Relaxed point defects in SrHfO3 (Pnma)

Each is one defect in a periodic cell, named by the atoms that it adds and removes. Nearby atoms may have rearranged, and its site needn't be the most stable one. Unless it was free, the lattice is the bulk crystal's, which may come from another functional.

One interstitial O atom (Hf16O49Sr16), relaxed in r2SCAN with the lattice free:
81
Lattice="0.026 -0.0001 -11.5504 -5.7949 -8.1885 -5.7622 0 16.3769 0.0001" pbc="T T T"
O -5.638 -2.035 -16.942
O -5.638 6.143 -16.942
Hf -2.887 -4.04 -14.423
Sr -5.613 2.054 -14.412
Hf -2.887 8.148 -14.423
O -2.901 2.054 -14.059
O -3.446 10.244 -13.66
O -4.513 -3.663 -13.173
O -4.495 -0.222 -13.182
O -4.495 4.33 -13.182
O -4.513 7.772 -13.173
O -1.576 -0.303 -12.836
O -1.576 4.411 -12.835
O -1.628 7.933 -12.787
O -1.627 12.552 -12.787
Hf -5.744 -4.084 -11.57
Sr -3.018 -2.028 -11.598
Sr -3.018 6.136 -11.597
Hf -5.744 8.192 -11.57
Hf -5.778 -0.013 -11.526
Sr -2.72 2.054 -11.532
Hf -5.778 4.121 -11.526
Sr -2.628 10.242 -11.336
O -5.622 -2.053 -11.16
O -5.622 6.161 -11.161
O -4.134 -4.399 -10.281
O -4.131 0.334 -10.292
O -4.131 3.774 -10.292
O -4.134 8.508 -10.281
O -1.258 0.26 -9.96
O -1.257 3.848 -9.96
O -1.211 8.483 -9.915
O -1.211 12.002 -9.915
O -2.81 -2.044 -9.07
O -2.81 6.152 -9.07
Sr -5.633 -6.134 -8.704
Hf -2.878 -0.01 -8.67
Sr -5.576 2.054 -8.726
Sr -0.009 2.053 -8.737
Hf -2.878 4.118 -8.67
Hf -2.87 8.185 -8.657
Hf -2.87 12.3 -8.657
Sr -0.114 6.19 -8.646
Sr -0.115 14.296 -8.645
O -2.881 2.054 -8.287
O -2.923 10.242 -8.297
O -4.489 -3.815 -7.386
O -4.523 -0.265 -7.424
O -4.523 4.373 -7.424
O -4.488 7.923 -7.385
O -1.606 -0.296 -7.05
O -1.606 4.405 -7.05
O -1.595 7.874 -7.053
O -1.595 12.611 -7.053
O -0.066 2.054 -6.203
O -0.154 10.243 -6.084
Hf -5.779 -4.079 -5.775
Sr -2.998 -2.039 -5.792
Hf -5.772 0.011 -5.779
Sr -2.714 2.054 -5.751
Hf -5.772 4.097 -5.779
Sr -2.998 6.147 -5.792
Hf -5.779 8.187 -5.775
Sr -2.771 10.242 -5.751
O -4.165 -4.416 -4.483
O -4.134 0.306 -4.529
O -4.134 3.802 -4.529
O -4.166 8.525 -4.483
O -1.241 0.271 -4.169
O -1.241 3.837 -4.169
O -1.217 8.245 -4.15
O -1.216 12.241 -4.149
O -2.847 -2.036 -3.262
O -2.847 6.144 -3.262
O -2.328 10.242 -3.029
Hf -2.88 0.017 -2.897
Hf -2.88 4.091 -2.897
Sr -0.134 6.145 -2.893
Sr -0.134 14.34 -2.892
O -0.085 2.054 -0.395
O -0.055 10.243 -0.409
